Relaxed structures from a DFT study of Zn on Hf's site near the interface of amorphous HfO2 on amorphous InGaZn4O7

They can include metastable forms and reference structures, such as a clean host or a free molecule. Learned potentials proposed many of the starting structures, and made any amorphous part.

A periodic cell (Ga22Hf79In22O314Zn89), relaxed in HSE06:
526
Lattice="11 11 0 -11 11 0 0 0 26.5684" pbc="T T T"
O -6.61 8.613 0.126
O 4.378 8.622 0.149
O -0.056 7.108 0.547
O -0.045 18.117 0.539
O 2.935 6.491 0.673
O 2.949 17.483 0.653
In 1.469 2.503 0.837
O -4.225 8.961 0.907
O 6.77 8.957 0.91
O -1.28 9.489 0.886
In 1.474 13.507 0.855
O -1.284 20.495 0.854
Zn 0.172 21.774 1.04
Zn -3.659 7.094 1.1
Zn 0.162 10.783 1.055
Zn -3.653 18.09 1.104
O -4.831 5.536 1.314
O -4.834 16.54 1.323
Zn -8.139 8.369 1.431
Zn -5.089 12.78 1.414
Zn 5.903 12.783 1.427
O 1.292 4.462 1.461
Zn 2.858 8.367 1.472
O -9.142 9.955 1.529
O 1.86 9.963 1.505
O -5.842 10.972 1.502
O 5.161 10.971 1.518
O 1.301 15.47 1.467
In -3.01 10.496 1.567
In 7.984 10.493 1.565
O -0.13 1.573 2.009
Zn 4.423 6.032 1.978
O -0.129 12.579 2.024
Zn 4.419 17.015 1.961
Zn -0.831 7.91 2.182
Zn -7.678 11.064 2.165
Zn 3.322 11.064 2.171
Zn -0.832 18.915 2.173
O -3.175 12.416 2.286
O 7.825 12.418 2.277
Zn 5.539 9.132 2.496
Zn -5.462 9.155 2.489
O -8.371 12.865 2.46
O 2.628 12.867 2.48
O -5.592 14.211 2.582
O 5.402 14.222 2.593
O -2.103 4.104 2.686
Zn -4.082 4.36 2.701
O -2.107 15.11 2.684
Zn -4.086 15.36 2.704
Ga -1.693 2.343 2.759
O -2.57 7.222 2.779
Ga -1.696 13.351 2.763
O -2.564 18.231 2.778
O -6.754 7.805 2.858
O 4.232 7.802 2.895
Zn 1.481 5.162 3.205
Zn 1.483 16.163 3.217
O 3.46 5.405 3.607
O -3.95 9.945 3.569
O 7.051 9.942 3.567
O 3.464 16.422 3.617
Zn 0.992 1.833 3.706
O 0.115 6.49 3.661
Zn 0.989 12.842 3.728
In -7.257 14.204 3.724
In 3.744 14.202 3.743
O 0.117 17.485 3.657
O -0.746 9.153 3.929
O -0.73 20.154 3.906
O -7.007 10.564 4.009
O 3.972 10.581 4.025
In -1.95 5.682 4.122
In -1.957 16.692 4.121
O 1.732 3.514 4.424
Zn -2.793 8.639 4.4
Zn 8.218 8.665 4.433
Zn -5.214 11.223 4.396
Zn 5.776 11.187 4.409
O 1.738 14.525 4.441
O -1.036 1.859 4.495
O -1.04 12.87 4.499
O -3.902 4.862 4.625
Ga 3.61 7.024 4.621
O 2.183 8.342 4.587
O -3.91 15.869 4.624
Ga 3.654 18.066 4.563
O 2.197 19.329 4.592
Zn -0.868 10.933 4.717
Zn 10.147 10.921 4.725
Ga 0.401 7.934 4.779
Ga 0.405 18.931 4.765
O -5.979 13.069 5.031
O 5.023 13.06 5.044
O -9.726 11.287 5.081
O 1.268 11.292 5.1
Ga -8.262 10.019 5.164
Ga 2.728 10.018 5.178
Zn 6.373 14.348 5.492
Zn -4.633 14.359 5.499
O -2.712 7.175 5.664
O -5.94 7.378 5.694
O 5.039 7.37 5.722
O -2.726 18.177 5.664
Zn 1.053 4.663 5.903
O -0.953 4.941 5.858
Zn 1.036 15.664 5.923
O -0.963 15.94 5.855
Zn -1.43 3.039 6.094
Zn -4.469 6.131 6.082
O -2.105 10.438 6.117
O 8.897 10.383 6.101
Zn -1.437 14.046 6.099
Zn -4.48 17.136 6.083
O 2.38 6.075 6.228
O 2.352 17.057 6.316
O 6.002 10.813 6.395
O -4.989 10.858 6.385
Ga 1.187 1.333 6.637
O 0.089 7.923 6.585
O 0.064 18.91 6.56
Zn -5.638 8.986 6.74
Ga 1.192 12.32 6.663
O -3.234 13.423 6.749
O 7.773 13.393 6.733
Zn 5.315 8.939 6.839
Zn -6.325 12.323 6.773
Zn 4.684 12.288 6.776
O 0.468 2.978 6.915
O -7.688 9.491 6.868
O 3.27 9.48 6.897
Ga 7.682 11.474 6.933
O 0.461 13.962 6.925
O -5.652 15.49 6.891
O 5.368 15.499 6.896
Ga -3.322 11.518 6.954
In -1.528 6.546 7.316
Zn -0.833 9.559 7.333
In -1.547 17.55 7.316
O -8.146 12.114 7.369
O 2.865 12.104 7.403
Zn -0.805 20.545 7.37
Zn 3.708 5.31 7.47
Zn 2.017 7.666 7.55
Zn 3.71 16.282 7.484
Zn 1.963 18.616 7.558
O 0.1 0.289 7.693
O 0.136 11.257 7.731
O -3.354 5.505 7.98
O -3.388 16.533 7.985
O -4.66 8.332 8.341
O 6.278 8.33 8.44
Ga -8.331 10.441 8.442
In 6.591 14.636 8.42
In -4.437 14.675 8.439
Ga 2.677 10.441 8.497
O -5.778 13.036 8.518
O 5.259 12.997 8.514
Zn 0.61 3.86 8.721
O -0.333 5.558 8.746
O -1.649 8.388 8.711
O 7.704 11.233 8.739
Zn 0.65 14.868 8.716
O -0.338 16.538 8.717
O -1.606 19.366 8.749
O 3.499 6.87 8.778
O -3.32 11.268 8.763
O 1.446 20.074 8.795
O 2.574 4.143 8.919
O 1.484 9.067 8.889
O 2.619 15.124 8.894
O 3.494 17.878 8.88
Zn 3.342 13.337 9.206
Zn -7.698 13.36 9.227
Ga 0.248 0.908 9.432
Zn -6.364 8.351 9.437
Ga 0.26 11.902 9.46
In -4.225 6.428 9.603
O -6.811 10.243 9.576
O 4.208 10.241 9.63
Zn -5.287 11.543 9.629
Zn 5.787 11.491 9.609
In -4.274 17.488 9.606
Zn 4.563 8.302 9.688
O -0.38 2.56 9.79
In 7.734 9.329 9.824
In -3.339 9.35 9.786
O -8.949 11.753 9.775
O 2.065 11.781 9.826
O -0.289 13.575 9.821
O -5.656 15.929 10.049
O 5.373 15.881 10.023
In -0.143 8.913 10.215
In -0.038 19.919 10.296
In 3.291 5.537 10.425
O -0.888 10.857 10.38
O 10.116 10.855 10.364
Zn -2.781 12.361 10.446
Zn 8.338 12.375 10.379
O -3.659 14.132 10.415
O 7.396 14.118 10.395
In 3.325 16.466 10.438
Ga -0.737 16.9 10.445
Ga -0.705 5.887 10.49
O -4.922 7.948 10.823
O -2.554 6.076 10.903
O 6.246 8.035 10.949
O -2.577 17.105 10.862
O 0.543 18.073 11.034
O 0.479 7.156 11.059
O -4.125 10.986 11.106
O 6.994 11.011 11.101
O -6.966 13.109 11.067
O 4.079 13.121 11.05
Zn 5.605 14.344 11.361
Zn -5.468 14.359 11.368
O -2.11 8.856 11.46
In -7.719 11.02 11.521
In 3.339 11.029 11.541
O -1.996 19.845 11.5
Zn -2.512 4.214 11.645
O 3.732 7.33 11.581
Zn -2.599 15.275 11.645
O -0.496 4.516 11.724
O -0.597 15.552 11.715
Zn -0.165 2.571 11.784
O -9.386 9.695 11.828
Zn -0.236 13.63 11.774
O 1.598 9.93 11.987
O 2.413 4.703 12.147
Zn 2.007 8.056 12.074
O 2.294 15.614 12.073
O 3.75 17.826 12.121
Zn 2.099 18.872 12.089
Zn -1.609 10.608 12.215
Zn 9.377 10.634 12.21
O -1.922 12.606 12.281
O 9.112 12.625 12.304
Zn 2.758 13.695 12.418
Zn -2.705 7.371 12.539
Ga -5.816 7.944 12.499
O -6.343 9.681 12.48
Zn -8.284 13.661 12.507
Zn -2.774 18.383 12.5
O 1.171 1.518 12.6
Ga 5.164 8.034 12.578
O 4.758 9.84 12.593
Zn -4.754 10.817 12.948
Zn 6.406 10.852 12.934
O 1.023 12.897 13.007
Zn 0.579 16.454 13.029
Zn 0.656 5.411 13.109
O -5.825 14.997 13.189
O 5.193 15.03 13.167
O 6.476 7.012 13.441
O -4.49 7.061 13.443
Zn -9.978 10.808 13.461
O -7.096 11.873 13.462
O 3.74 12.021 13.47
O -2.769 4.116 13.576
O -2.809 15.119 13.582
Zn 3.53 16.146 13.594
O 1.424 7.197 13.7
Zn 1.013 10.926 13.696
Zn 3.506 4.934 13.777
O -4.439 12.62 13.823
O 6.588 12.646 13.818
Ga -2.73 13.28 13.848
O 1.367 18.178 13.751
O -1.474 6.691 13.896
O -0.825 9.998 13.862
Ga 8.33 13.289 13.882
O -1.5 17.698 13.872
O -0.803 21.018 13.868
Zn -4.465 5.099 13.997
Zn -4.517 16.072 14.045
Zn -0.26 8.142 14.274
O -3.89 9.626 14.298
O 7.161 9.589 14.267
Zn -0.301 19.15 14.272
O 2.97 3.112 14.437
O 2.987 14.275 14.414
O 4.499 8.251 14.647
Zn 4.074 10.338 14.594
O -0.037 15.329 14.638
O 0.009 4.351 14.676
Zn -6.966 10.308 14.668
Hf -6.181 13.241 14.73
Hf 4.839 13.289 14.677
O -6.556 8.322 14.769
O 2.183 9.823 14.915
O -8.96 9.928 14.915
Hf 1.172 13.76 15.001
O -1.712 12.544 15.183
O 9.309 12.476 15.206
Hf -1.658 5.262 15.345
Hf -1.715 16.286 15.322
Zn 1.306 3.162 15.374
O 3.114 5.853 15.412
Hf 2.551 7.801 15.354
Hf -2.287 10.359 15.359
Hf 8.706 10.355 15.355
O 3.094 16.822 15.434
Hf 2.566 18.735 15.355
Hf -4.491 7.879 15.524
Hf 6.49 7.865 15.503
O -3.717 5.923 15.629
O 0.952 11.94 15.634
O -3.721 16.937 15.652
O 4.779 11.741 16.021
O 5.124 14.827 16.036
O -5.81 14.856 16.02
O 0.622 7.965 16.104
O -2.558 8.393 16.113
O -6.238 11.732 16.093
O 0.622 19.04 16.136
O -2.552 19.377 16.122
O -2.767 3.773 16.233
O -2.769 14.798 16.254
O 1.119 1.234 16.513
O -0.761 10.034 16.593
O -3.454 11.478 16.584
O 7.527 11.467 16.567
O -0.777 21.048 16.605
Hf -9.771 10.121 16.833
O 1.864 14.374 16.831
Hf 1.293 10.328 16.867
O -5.647 6.574 17.003
O 5.305 6.552 17.005
O -5.129 9.11 17.03
O 5.848 9.116 16.981
O 1.973 3.655 17.105
Hf 3.543 4.868 17.14
O -8.128 8.775 17.145
Hf 3.414 15.695 17.132
O -1.156 17.058 17.106
O -1.198 6.07 17.153
O 2.886 8.774 17.171
Hf -2.241 13.084 17.21
Hf 8.74 13.066 17.216
Hf -4.383 4.727 17.365
Hf -0.919 8.078 17.428
Hf -4.353 15.702 17.395
Hf -0.967 19.039 17.455
Hf -5.149 11.082 17.695
Hf 5.827 11.101 17.669
O -9.005 11.907 17.666
O -0.745 3.588 18.081
O 1.948 11.73 18.087
O -0.738 14.535 18.073
Hf -6.535 7.941 18.174
Hf 4.465 7.968 18.183
O -0.849 12.047 18.305
O -3.738 13.853 18.328
O 7.237 13.855 18.306
O -0.87 1.08 18.357
O 2.982 17.26 18.351
Hf 0.863 2.507 18.511
O 3.032 6.299 18.467
Hf 0.915 13.334 18.523
O -6.076 15.266 18.541
O 4.89 15.274 18.501
O 0.326 9.397 18.616
O 0.361 20.384 18.611
O -3.296 16.847 18.74
O -3.343 5.835 18.76
O -2.244 8.669 18.92
O -2.236 19.679 18.933
O -6.326 9.905 18.953
O 4.715 9.905 18.954
O -3.534 11.27 19.049
O 7.462 11.287 19.023
Hf -1.467 5.177 19.226
O -5.927 12.505 19.235
O 5.079 12.504 19.215
O 2.311 14.82 19.247
Hf -1.437 16.11 19.214
O 0.302 6.857 19.381
O 0.29 17.867 19.357
O 2.252 3.779 19.526
Hf -1.656 10.616 19.572
Hf 9.323 10.643 19.586
O -5.389 7.46 19.828
O 5.624 7.45 19.838
Hf 4.175 14.241 20.093
Hf -6.819 14.256 20.13
Hf 1.835 16.686 20.116
Hf 1.822 5.686 20.196
Hf -3.356 7.714 20.298
Hf 7.652 7.698 20.314
Hf -3.803 12.988 20.326
Hf 7.179 12.996 20.311
O -2.368 3.633 20.356
Hf 1.036 8.771 20.368
O -8.651 10.38 20.448
O -2.357 14.645 20.383
Hf 1.05 19.773 20.38
O 0.582 1.987 20.488
O 0.62 13.006 20.52
O 2.374 10.318 20.562
Hf -6.652 10.973 20.573
Hf 4.335 10.969 20.564
O -0.062 15.679 20.745
O 2.72 18.595 20.668
O -0.11 4.693 20.775
O 2.678 7.597 20.786
O -2.027 12.131 20.844
O 8.938 12.12 20.878
O -2.046 6.423 20.951
O -0.147 10.338 21.048
O -2.034 17.404 20.953
O -0.153 21.334 21.042
O -5.099 14.408 21.141
O 5.882 14.416 21.117
O -7.666 12.658 21.203
O 3.321 12.669 21.181
O 3.578 16.024 21.198
O 3.642 5.098 21.253
O -2.661 9.517 21.288
O 8.322 9.513 21.287
O -4.849 11.52 21.442
O 6.133 11.524 21.437
Hf -1.023 2.745 21.576
Hf -0.998 13.738 21.58
Hf 4.681 7.329 21.678
Hf -6.317 7.376 21.674
Hf -9.441 11.733 21.812
Hf 1.568 11.718 21.836
O -6.314 9.445 21.897
O 4.692 9.43 21.883
O -0.055 7.977 22.064
O -0.06 18.987 22.063
O -4.311 7.995 22.161
O 6.69 7.982 22.169
O 1.395 16.938 22.321
O 1.387 5.904 22.354
Hf -0.803 5.902 22.5
Hf -0.789 16.895 22.487
O -5.246 5.886 22.642
O 5.784 5.88 22.681
Hf -4.421 10.045 22.727
Hf 6.548 10.04 22.725
O -3.129 13.528 22.679
O 7.854 13.548 22.671
Hf 9.847 9.853 22.834
O -0.163 1.164 22.931
O -9.331 9.723 22.939
Hf -1.117 9.845 22.851
O -0.162 12.169 22.94
O 1.749 3.267 22.966
O 1.589 9.741 23.003
O 1.749 14.271 22.981
Hf -4.442 15.058 22.993
Hf 6.537 15.067 22.98
O -0.705 3.936 23.21
Hf 2.974 4.687 23.18
O -0.694 14.941 23.203
Hf 2.965 15.699 23.152
O -2.729 5.481 23.448
O 3.583 7.243 23.388
Hf 1.563 7.718 23.42
O 3.56 18.244 23.358
Hf 1.534 18.721 23.439
O -2.713 16.482 23.466
O -2.72 10.867 23.564
O 8.26 10.875 23.558
O -6.369 14.481 23.642
O 4.621 14.49 23.641
O -2.156 8.244 23.772
O -8.647 11.999 23.76
O 2.352 11.995 23.781
O -2.174 19.263 23.783
Hf -3.897 7.077 24.096
Hf -3.903 18.074 24.103
O -5.267 11.585 24.231
O 5.717 11.588 24.23
Hf 0.543 2.471 24.475
O -0.017 6.734 24.471
O -4.948 8.885 24.502
O 6.039 8.885 24.511
Hf 0.546 13.474 24.49
O -0.036 17.726 24.467
Hf -3.231 12.495 24.657
Hf 7.751 12.496 24.654
O -0.196 20.646 24.689
O -0.239 9.682 24.751
Hf -6.941 12.877 24.849
Zn -1.864 4.115 24.904
O 2.48 5.654 24.899
Hf 4.052 12.883 24.855
Zn -1.859 15.134 24.905
O 2.462 16.666 24.878
Hf -9.158 10.438 24.955
Hf 1.828 10.435 24.996
O -3.818 14.56 24.98
O 7.178 14.567 24.971
O -1.46 2.083 25.1
O -1.452 13.095 25.11
O 2.154 8.417 25.245
O 2.165 19.424 25.246
O -5.407 6.116 25.251
O 5.593 6.124 25.279
Hf -7.099 7.159 25.469
Hf 3.9 7.164 25.494
O 2.395 2.889 25.587
Hf -1.141 8.091 25.638
O 2.395 13.897 25.604
Hf -1.147 19.096 25.634
O -0.012 4.098 25.736
O -7.34 11.013 25.732
O 3.656 11.023 25.75
O -0.013 15.106 25.74
O -2.81 7.004 25.904
O -2.801 17.998 25.909
O 0.822 0.863 26.032
Hf -5.444 10.178 26.063
Hf 5.547 10.179 26.071
O 0.818 11.88 26.054
O -3.715 11.376 26.312
O 7.278 11.373 26.308
Zn -5.102 15.395 26.268
Zn 5.901 15.394 26.26
Hf 1.089 5.635 26.407
O -5.896 13.591 26.369
O 5.109 13.591 26.373
Hf 1.091 16.635 26.407
